Relaxed surfaces of Ta2Pt3S4Se4 (Pbam)

Miller indices refer to the conventional cell with roughly a = 14.7 Å, b = 10.6 Å, c = 3.5 Å. A slab's termination, or an adsorbate's site, needn't be the most stable one. Unless it was free, the lattice is the bulk crystal's, which may come from another functional.

A (110) slab (12 Pt, 16 S, 16 Se and 8 Ta atoms), relaxed in r2SCAN+rVV10:
52
Lattice="3.4937 0 0 0 18.0296 0 0 0 33.6128" pbc="T T F"
Pt 0 0.284 7.568
Se 1.747 16.601 7.718
Se 1.747 1.985 7.855
Se 1.747 4.946 9.705
Ta 1.747 0.211 9.774
S 0 16.702 10.641
S 0 7.712 10.673
S 0 1.686 10.831
Pt 0 4.153 11.257
S 0 11.075 11.484
Ta 1.747 6.382 11.856
Se 1.747 13.965 11.934
Pt 0 0.06 12.505
Pt 0 9.038 12.597
Se 1.747 4.068 12.992
Ta 1.747 11.701 13.177
S 0 6.935 13.592
Pt 0 13.963 13.678
S 0 16.444 14.153
S 0 1.416 14.403
S 0 10.429 14.459
Se 1.747 13.232 15.261
Ta 1.747 17.88 15.283
Pt 0 6.574 16.052
Se 1.747 4.844 16.281
Se 1.747 8.249 16.53
Se 1.747 16.044 17.083
Se 1.747 1.42 17.331
Pt 0 17.72 17.561
Ta 1.747 6.414 18.33
Se 1.747 11.061 18.351
S 0 4.847 19.21
S 0 13.865 19.154
S 0 7.85 19.459
Pt 0 10.33 19.935
S 0 17.358 20.021
Ta 1.747 12.592 20.436
Se 1.747 2.196 20.62
Pt 0 15.255 21.015
Pt 0 6.204 21.107
Se 1.747 10.329 21.679
Ta 1.747 17.911 21.757
S 0 13.218 22.129
Pt 0 2.111 22.356
S 0 4.578 22.781
S 0 16.582 22.94
S 0 7.592 22.972
Ta 1.747 6.053 23.839
Se 1.747 1.318 23.908
Se 1.747 4.279 25.758
Se 1.747 7.692 25.895
Pt 0 5.98 26.045

A (100) slab (6 Pt, 8 S, 8 Se and 4 Ta atoms), relaxed in r2SCAN+rVV10:
26
Lattice="3.4937 0 0 0 10.627 0 0 0 30.8404" pbc="T T F"
Se 1.747 8.195 7.416
Pt 0 6.884 8.533
S 0 10.265 9.514
Se 1.747 5.906 9.948
Ta 1.747 8.537 10.013
S 0 2.275 11.765
S 0 8.235 11.778
Pt 0 10.56 11.814
Se 1.747 4.682 13.461
Ta 1.747 2.103 13.551
S 0 0.363 14.103
Se 1.747 7.832 14.748
Pt 0 3.877 15.008
Pt 0 9.19 15.833
Se 1.747 2.518 16.092
S 0 5.676 16.737
Ta 1.747 7.416 17.289
Se 1.747 9.996 17.38
Pt 0 5.247 19.026
S 0 2.921 19.062
S 0 7.588 19.075
Ta 1.747 3.224 20.827
Se 1.747 0.592 20.893
S 0 4.951 21.326
Pt 0 1.57 22.308
Se 1.747 2.882 23.424

A (010) slab (6 Pt, 8 S, 8 Se and 4 Ta atoms), relaxed in r2SCAN+rVV10:
26
Lattice="3.4937 0 0 0 14.5648 0 0 0 29.6407" pbc="T T F"
Se 1.747 1.627 7.446
Pt 0 3.103 8.323
Se 1.747 4.311 9.549
S 0 14.549 9.87
Ta 1.747 1.747 10.073
S 0 2.343 11.787
Pt 0 0.052 12.198
S 0 12.317 12.526
Se 1.747 5.593 12.79
Pt 0 4.06 13.621
Ta 1.747 12.832 14.262
S 0 0.047 14.516
Se 1.747 10.284 14.632
Se 1.747 3.001 15.009
S 0 7.329 15.125
Ta 1.747 5.549 15.379
Pt 0 11.343 16.02
Se 1.747 12.875 16.85
S 0 5.034 17.115
Pt 0 7.335 17.442
S 0 9.625 17.853
Ta 1.747 9.03 19.568
S 0 7.266 19.77
Se 1.747 11.593 20.092
Pt 0 10.386 21.318
Se 1.747 8.91 22.194

A (201) slab (24 Pt, 32 S, 32 Se and 16 Ta atoms), relaxed in r2SCAN+rVV10 with the first 44 atoms held:
104
Lattice="10.627 0 0 0 16.1542 0 0 0 27.8328" pbc="T T F"
Se 4.714 2.304 11.509
Ta 2.134 2.365 11.538
Se 0.6 10.381 11.509
Ta 3.179 10.442 11.538
Se 7.838 3.418 12.044
Se 8.103 11.496 12.044
Pt 0 0 12.341
S 2.335 0.007 12.345
S 2.978 8.084 12.345
Pt 5.313 8.077 12.341
S 7.649 8.07 12.338
S 8.292 16.147 12.338
Se 2.524 4.659 12.639
Se 2.789 12.736 12.639
Ta 7.448 5.713 13.145
Ta 8.493 13.79 13.145
Se 10.027 5.773 13.174
Se 5.913 13.85 13.174
S 0.385 2.07 13.335
S 4.928 10.147 13.335
Pt 3.893 2.936 13.75
Pt 1.421 11.013 13.75
Pt 9.206 3.63 14.083
Pt 6.734 11.707 14.083
S 5.699 4.496 14.498
S 10.242 12.573 14.498
Se 4.714 0.793 14.659
Ta 2.134 0.853 14.688
Se 0.6 8.87 14.659
Ta 3.179 8.93 14.688
Se 7.838 1.907 15.194
Se 8.103 9.984 15.194
S 2.978 6.573 15.495
Pt 5.313 6.566 15.491
S 7.649 6.559 15.488
Pt 0 14.643 15.491
S 8.292 14.636 15.488
S 2.335 14.65 15.495
Se 2.524 3.147 15.789
Se 2.789 11.225 15.789
Ta 7.448 4.201 16.294
Se 10.027 4.262 16.324
Se 5.913 12.339 16.324
Ta 8.493 12.278 16.294
Se 2.755 4.218 6.33
Se 2.559 12.295 6.33
Pt 4.008 5.863 7.651
Pt 1.306 13.941 7.651
S 5.503 7.439 8.254
S 10.438 15.516 8.254
Se 8.246 5.372 8.606
Se 7.694 13.449 8.606
Ta 2.36 3.784 8.671
Ta 2.954 11.861 8.671
S 2.511 1.45 9.215
S 8.446 1.457 9.237
S 2.803 9.527 9.215
S 7.495 9.534 9.237
Pt 0.157 1.434 9.25
Se 9.78 7.028 9.33
Pt 5.156 9.512 9.25
Se 6.16 15.105 9.33
Se 2.608 6.226 9.48
Se 2.705 14.304 9.48
Ta 7.283 7.365 10.001
Ta 8.657 15.442 10.001
S 0.4 3.581 10.14
S 4.914 11.658 10.14
Pt 3.913 4.418 10.561
Pt 1.4 12.495 10.561
Pt 9.178 5.176 10.904
Pt 6.763 13.253 10.904
S 5.682 5.968 11.358
S 10.259 14.045 11.358
S 0.368 0.598 16.475
S 4.945 8.675 16.475
Pt 3.864 1.39 16.929
Pt 1.449 9.467 16.929
Pt 9.227 2.148 17.272
Pt 6.714 10.225 17.272
S 5.713 2.985 17.692
S 10.227 11.062 17.692
Ta 3.344 7.278 17.831
Ta 1.97 15.355 17.831
Se 7.922 0.339 18.352
Se 8.019 8.416 18.352
Se 0.847 7.615 18.503
Se 4.467 15.692 18.503
S 3.132 5.109 18.596
Pt 5.471 5.131 18.583
S 7.824 5.116 18.617
S 2.181 13.186 18.596
S 8.116 13.193 18.617
Pt 10.47 13.208 18.583
Se 2.933 1.194 19.227
Ta 7.673 2.782 19.161
Se 2.381 9.271 19.227
Ta 8.267 10.859 19.161
S 5.124 7.204 19.579
S 0.189 15.281 19.579
Pt 9.321 0.702 20.182
Pt 6.619 8.779 20.182
Se 8.068 2.348 21.503
Se 7.872 10.425 21.503

A (210) slab (12 Pt, 16 S, 16 Se and 8 Ta atoms), relaxed in r2SCAN+rVV10 with the first 28 atoms held:
52
Lattice="3.4937 0 0 0 25.7655 0 0 0 31.0528" pbc="T T F"
Pt 0 0 12.448
Se 1.747 21.795 13.307
Se 1.747 9.131 13.457
Pt 0 7.396 13.568
S 0 1.922 13.775
S 0 18.882 13.775
S 0 15.335 14.138
Se 1.747 12.407 14.204
Se 1.747 5.849 14.374
S 0 24.785 14.56
Pt 0 22.318 14.966
Ta 1.747 0.752 15.126
Ta 1.747 20.035 15.186
Pt 0 17.266 15.451
Ta 1.747 14.497 15.717
Ta 1.747 8.015 15.777
Pt 0 12.214 15.937
S 0 9.746 16.343
Se 1.747 2.917 16.529
Se 1.747 22.125 16.699
S 0 19.197 16.765
S 0 6.844 17.128
S 0 15.65 17.128
Pt 0 1.37 17.335
Se 1.747 25.401 17.446
Se 1.747 12.737 17.596
Pt 0 8.766 18.455
Se 1.747 4.796 19.315
Se 1.747 0.593 7.494
Pt 0 24.646 7.663
Se 1.747 23.037 8.268
Ta 1.747 25.156 9.822
S 0 1.094 10.402
S 0 23.891 11.084
S 0 1.887 19.758
S 0 10.687 19.76
S 0 24.076 20.111
Se 1.747 21.118 20.266
S 0 7.782 20.574
Pt 0 5.303 20.983
Ta 1.747 9.524 21.094
Ta 1.747 3.004 21.184
Pt 0 0.242 21.405
Ta 1.747 23.304 21.726
Pt 0 21.108 21.988
Se 1.747 11.754 22.491
Se 1.747 5.087 22.714
S 0 2.15 22.759
S 0 24.446 23.122
Pt 0 10.186 23.195
Se 1.747 8.485 23.488
Se 1.747 21.54 23.659

A (211) slab (24 Pt, 32 S, 32 Se and 16 Ta atoms), relaxed in r2SCAN+rVV10 with the first 40 atoms held:
104
Lattice="11.1866 0 0 2.1823 16.0061 0 0 0 26.7362" pbc="T T F"
S 9.449 8.381 11.13
S 8.968 0.295 11.313
S 6.864 10.83 11.313
Pt 4.789 3.835 11.417
Se 2.207 10.176 11.353
Se 8.345 14.366 11.438
Ta 2.573 2.036 11.817
Ta 8.712 6.103 11.847
Pt 0 0 11.98
Ta 4.657 9.903 12.114
Ta 10.796 13.97 12.144
Se 5.023 1.64 12.522
Pt 8.58 12.171 12.544
S 6.505 5.176 12.648
Se 11.162 5.83 12.608
S 4.401 15.711 12.647
S 3.92 7.625 12.83
S 0.366 2.039 13.042
Se 2.944 4.3 12.983
Se 4.286 12.269 13.058
Pt 9.837 3.847 13.246
Pt 6.139 7.315 13.49
Pt 2.441 10.782 13.734
Se 7.991 2.361 13.922
S 11.912 12.59 13.939
Se 9.334 10.329 13.998
S 8.357 7.005 14.151
S 5.773 9.454 14.333
S 10.059 14.925 14.333
Pt 3.698 2.459 14.437
Se 12.302 8.8 14.373
Se 7.254 12.989 14.459
Ta 1.482 0.659 14.837
Ta 7.621 4.726 14.867
Pt 12.278 14.63 15
Ta 3.566 8.527 15.134
Ta 9.705 12.594 15.164
Se 3.932 0.264 15.542
Se 10.071 4.453 15.628
Pt 7.489 10.794 15.564
S 8.847 8.328 6.858
Se 4.455 11.059 7.062
Se 11.107 13.638 7.475
Se 5.803 2.728 7.618
Se 9.705 15.508 7.843
Se 9.082 4.914 7.988
Pt 4.001 13.169 8.059
S 2.974 15.167 8.092
Pt 8.158 9.979 8.213
S 7.868 12.213 8.295
S 10.195 1.543 8.375
Pt 6.495 4.8 8.782
Ta 9.513 7.382 8.804
Se 11.898 6.942 8.89
Pt 1.211 1.21 9.098
Ta 3.967 3.205 9.138
Ta 5.838 11.301 9.086
Ta 11.962 15.428 9.184
Pt 9.622 13.608 9.477
Se 4.332 5.623 9.66
S 3.444 0.919 9.755
S 7.446 6.542 9.834
S 4.989 9.03 9.832
S 1.521 3.371 9.884
Se 5.35 13.663 9.962
Pt 10.635 5.113 10.066
Pt 7.147 8.674 10.604
Pt 3.578 12.2 10.729
Se 10.384 11.765 10.893
Se 8.933 3.655 10.977
S 12.979 13.936 10.96
S 5.423 3.755 15.532
S 3.345 14.333 15.59
S 2.862 6.235 15.855
S 10.502 0.689 16.016
Se 3.375 10.969 16.002
Se 1.895 2.876 16.082
Pt 8.713 2.404 16.235
Pt 5.153 5.906 16.313
Se 6.945 0.896 16.949
Pt 1.609 9.548 16.855
S 10.754 11.263 17.087
S 7.264 5.533 17.16
S 4.79 7.991 17.185
Se 7.916 8.98 17.311
S 8.854 13.69 17.253
Pt 2.675 1.044 17.498
Ta 6.403 3.235 17.787
Ta 8.288 11.396 17.838
Ta 2.551 15.199 17.759
Se 11.428 7.726 17.898
Pt 11.105 13.425 17.855
Ta 2.609 7.23 18.133
Pt 5.746 9.777 18.181
S 4.4 2.601 18.607
S 2.129 13.082 18.563
S 11.535 15.479 18.838
Pt 8.242 1.425 18.884
Se 3.156 9.674 18.989
Se 4.801 15.144 19.121
Se 6.407 11.891 19.287
Se 1.193 0.982 19.495
S 2.914 5.75 19.684
Se 7.686 3.483 19.905

A (211) slab (24 Pt, 32 S, 32 Se and 16 Ta atoms), relaxed in r2SCAN+rVV10 with the first 44 atoms held:
104
Lattice="11.1866 0 0 2.1823 16.0061 0 0 0 28.8737" pbc="T T F"
Ta 4.657 9.903 11.87
Ta 10.796 13.97 11.899
Se 5.023 1.64 12.278
Pt 8.58 12.171 12.299
S 6.505 5.176 12.403
Se 11.162 5.83 12.363
S 4.401 15.711 12.403
S 3.92 7.625 12.586
Se 2.944 4.3 12.739
S 0.366 2.039 12.798
Se 4.286 12.269 12.814
Pt 9.837 3.847 13.002
Pt 6.139 7.315 13.246
Pt 2.441 10.782 13.49
Se 7.991 2.361 13.678
S 11.912 12.59 13.694
Se 9.334 10.329 13.753
S 8.357 7.005 13.906
Se 12.302 8.8 14.129
S 5.773 9.454 14.089
S 10.059 14.925 14.089
Pt 3.698 2.459 14.193
Se 7.254 12.989 14.214
Ta 1.482 0.659 14.593
Ta 7.621 4.726 14.622
Pt 12.278 14.63 14.756
Ta 3.566 8.527 14.89
Ta 9.705 12.594 14.92
Se 3.932 0.264 15.298
Pt 7.489 10.794 15.319
S 5.414 3.799 15.423
Se 10.071 4.453 15.383
S 3.31 14.335 15.423
S 2.829 6.248 15.606
S 10.461 0.663 15.818
Se 1.852 2.924 15.759
Se 3.195 10.893 15.834
Pt 8.746 2.471 16.022
Pt 5.048 5.938 16.266
Pt 1.35 9.406 16.51
Se 6.9 0.984 16.698
S 10.82 11.214 16.714
Se 8.243 8.953 16.774
S 7.266 5.629 16.926
Se 6.037 11.653 6.791
Se 5.428 3.198 6.968
Se 11.166 13.763 7.214
Pt 4.47 13.346 7.655
S 3.096 15.139 7.741
Se 9.78 15.628 7.65
S 10.268 1.648 8.119
Pt 6.115 5.038 8.456
Pt 1.262 1.181 8.828
Ta 3.974 3.248 8.896
Ta 12.125 15.543 8.898
Ta 5.568 11.184 9.114
Pt 9.763 13.739 9.25
S 7.507 6.539 9.376
S 3.501 0.942 9.481
S 1.594 3.367 9.609
Se 4.2 5.702 9.643
S 4.837 8.963 9.553
Se 5.395 13.685 9.774
Pt 11.088 4.784 10.211
Pt 7.107 8.673 10.194
Pt 3.554 12.164 10.424
Se 8.955 3.752 10.633
Se 10.37 11.781 10.592
S 13.005 13.927 10.674
S 9.299 8.319 10.86
S 8.964 0.276 11.068
Se 2.205 10.207 11.076
S 6.905 10.826 11.078
Se 8.357 14.366 11.144
Pt 4.851 3.806 11.161
Ta 2.588 2.04 11.572
Ta 8.713 6.122 11.579
Pt 2.183 15.992 11.739
S 4.765 8.141 17.021
S 8.832 13.66 17.015
Pt 2.561 1.067 17.231
Ta 6.54 3.369 17.637
Ta 8.555 11.358 17.598
Ta 2.409 15.173 17.582
Pt 11.087 13.317 17.667
Se 11.282 7.725 17.893
Ta 2.607 6.969 18.014
Pt 6.312 9.601 17.972
S 2.129 12.977 18.294
S 4.303 2.477 18.387
Se 9.019 2.981 18.413
S 1.764 4.872 18.508
S 11.472 15.303 18.811
Pt 7.627 1.043 19.049
Se 1.59 9.18 18.991
Se 4.6 15.295 18.982
Se 0.951 1.154 19.124
Pt 4.039 4.685 19.057
Se 7.405 10.984 19.683
Se 7.767 15.658 19.808
S 6.198 4.403 19.896
S 3.916 6.858 19.934
Ta 5.775 2.042 20.388
Se 7.893 1.812 21.531

A (211) slab (24 Pt, 32 S, 32 Se and 16 Ta atoms), relaxed in r2SCAN+rVV10 with the first 44 atoms held:
104
Lattice="11.1866 0 0 2.1823 16.0061 0 0 0 28.8737" pbc="T T F"
Ta 4.657 9.903 11.87
Ta 10.796 13.97 11.899
Se 5.023 1.64 12.278
Pt 8.58 12.171 12.299
S 6.505 5.176 12.403
Se 11.162 5.83 12.363
S 4.401 15.711 12.403
S 3.92 7.625 12.586
Se 2.944 4.3 12.739
S 0.366 2.039 12.798
Se 4.286 12.269 12.814
Pt 9.837 3.847 13.002
Pt 6.139 7.315 13.246
Pt 2.441 10.782 13.49
Se 7.991 2.361 13.678
S 11.912 12.59 13.694
Se 9.334 10.329 13.753
S 8.357 7.005 13.906
Se 12.302 8.8 14.129
S 5.773 9.454 14.089
S 10.059 14.925 14.089
Pt 3.698 2.459 14.193
Se 7.254 12.989 14.214
Ta 1.482 0.659 14.593
Ta 7.621 4.726 14.622
Pt 12.278 14.63 14.756
Ta 3.566 8.527 14.89
Ta 9.705 12.594 14.92
Se 3.932 0.264 15.298
Pt 7.489 10.794 15.319
S 5.414 3.799 15.423
Se 10.071 4.453 15.383
S 3.31 14.335 15.423
S 2.829 6.248 15.606
S 10.461 0.663 15.818
Se 1.852 2.924 15.759
Se 3.195 10.893 15.834
Pt 8.746 2.471 16.022
Pt 5.048 5.938 16.266
Pt 1.35 9.406 16.51
Se 6.9 0.984 16.698
S 10.82 11.214 16.714
Se 8.243 8.953 16.774
S 7.266 5.629 16.926
Se 6.03 11.653 6.792
Se 5.357 3.245 6.943
Se 11.164 13.771 7.211
Pt 4.465 13.345 7.662
S 3.095 15.143 7.74
Se 9.778 15.634 7.655
S 10.268 1.653 8.121
Pt 6.082 5.048 8.461
Pt 1.263 1.186 8.827
Ta 3.941 3.255 8.899
Ta 12.125 15.546 8.898
Ta 5.571 11.185 9.117
Pt 9.763 13.741 9.25
S 7.494 6.535 9.38
S 3.502 0.947 9.484
S 1.575 3.371 9.618
S 4.832 8.965 9.553
Se 4.175 5.706 9.664
Se 5.399 13.685 9.779
Pt 11.066 4.785 10.209
Pt 7.101 8.671 10.196
Pt 3.556 12.17 10.427
Se 8.941 3.743 10.637
Se 10.367 11.782 10.591
S 13.005 13.928 10.674
S 9.296 8.312 10.85
S 8.964 0.276 11.069
Se 2.205 10.21 11.075
S 6.907 10.824 11.08
Se 8.355 14.365 11.144
Pt 4.848 3.812 11.165
Ta 2.586 2.039 11.575
Ta 8.711 6.116 11.577
Pt 2.183 15.992 11.739
S 4.764 8.143 17.021
S 8.835 13.66 17.013
Pt 2.561 1.068 17.23
Ta 6.541 3.369 17.638
Ta 8.551 11.358 17.598
Ta 2.409 15.173 17.583
Pt 11.09 13.318 17.664
Se 11.283 7.723 17.89
Ta 2.607 6.969 18.014
Pt 6.305 9.611 17.964
S 2.131 12.977 18.295
S 4.304 2.477 18.387
Se 9.02 2.981 18.413
S 1.765 4.871 18.507
S 11.473 15.303 18.811
Pt 7.628 1.043 19.049
Se 1.588 9.179 18.991
Se 4.603 15.294 18.98
Se 0.954 1.152 19.126
Pt 4.04 4.685 19.057
Se 7.375 11.018 19.673
Se 7.77 15.657 19.809
S 6.198 4.404 19.897
S 3.916 6.858 19.935
Ta 5.775 2.043 20.388
Se 7.893 1.812 21.532

A (111) slab (24 Pt, 32 S, 32 Se and 16 Ta atoms), relaxed in r2SCAN+rVV10:
104
Lattice="11.1866 0 0 1.0912 14.9381 0 0 0 28.2304" pbc="T T F"
Se 4.521 2.639 6.957
Se 7.722 4.312 6.987
Se 11.387 5.791 7.341
Ta 9.13 6.112 8.116
Pt 5.701 4.352 8.368
S 4.788 8.441 8.444
Se 8.629 13.534 8.483
S 1.756 13.712 8.478
Se 10.115 11.691 8.583
S 9.948 1.01 8.728
Ta 3.345 2.833 9.043
Pt 2.549 11.707 8.96
Pt 6.917 8.254 9.321
Pt 1.008 0.863 9.383
Se 3.665 5.324 9.374
S 6.973 5.959 9.367
Pt 10.466 4.684 9.521
S 6.729 10.564 9.492
S 9.183 7.913 9.818
Se 2.039 9.523 9.811
Ta 10.823 13.91 9.817
S 1.149 3.079 10.006
S 3.259 0.669 10.087
Ta 4.589 9.675 10.397
Pt 8.528 12.02 10.475
Se 4.021 12.209 10.714
Se 8.761 3.414 10.753
Pt 4.613 3.8 11.093
Ta 8.519 5.937 11.289
S 3.957 7.645 11.733
S 8.915 0.168 11.835
Se 11.039 5.807 11.799
S 11.885 12.746 11.812
Ta 2.46 2.026 12.015
Pt 2.387 10.812 11.956
Se 9.296 10.534 12.248
Se 7.234 13.156 12.221
S 6.358 5.182 12.336
Pt 11.14 0.008 12.559
Se 4.984 1.846 12.598
Pt 6.112 7.477 12.583
Se 2.847 4.461 12.699
S 5.771 9.777 12.73
Pt 9.748 4.014 12.943
Ta 9.7 12.958 13.01
Se 1.074 9.069 13.105
S 0.277 2.219 13.223
S 3.285 14.819 13.24
S 8.316 7.297 13.323
Ta 3.595 9.004 13.744
Pt 7.497 11.253 13.798
Se 7.972 2.693 14.054
Se 3.215 11.508 14.176
Pt 3.689 2.948 14.433
Ta 7.591 5.197 14.486
S 2.87 6.903 14.908
S 10.91 11.981 15.007
S 8.993 14.32 14.99
Se 10.112 5.132 15.125
Ta 1.487 1.242 15.221
Pt 1.438 10.187 15.287
S 5.415 4.424 15.5
Se 8.339 9.74 15.531
Pt 5.074 6.724 15.647
Se 6.203 12.354 15.632
Pt 11.233 14.193 15.671
S 4.828 9.019 15.894
Se 3.952 1.045 16.009
Se 1.891 3.666 15.983
Ta 8.726 12.175 16.216
Pt 8.8 3.389 16.274
S 10.488 1.455 16.418
Se 11.334 8.394 16.431
S 2.271 14.033 16.395
S 7.229 6.556 16.497
Ta 2.667 8.263 16.942
Pt 6.574 10.401 17.138
Se 7.166 1.991 17.516
Se 2.426 10.787 17.477
Pt 2.658 2.181 17.755
Ta 6.598 4.526 17.833
S 7.928 13.532 18.143
S 10.037 11.121 18.224
Ta 0.364 0.29 18.413
Se 9.147 4.678 18.419
S 2.003 6.288 18.412
S 4.458 3.637 18.739
Pt 0.721 9.517 18.71
Pt 10.178 13.338 18.847
Pt 4.27 5.947 18.909
S 4.213 8.242 18.863
Se 7.522 8.876 18.857
Ta 7.841 11.368 19.187
Pt 8.638 2.494 19.271
S 1.239 13.19 19.502
Se 1.071 2.51 19.648
Se 2.557 0.667 19.747
S 9.43 0.489 19.753
S 6.399 5.759 19.786
Pt 5.486 9.848 19.862
Ta 2.057 8.088 20.115
Se 10.986 8.41 20.889
Se 3.464 9.889 21.243
Se 6.666 11.561 21.274
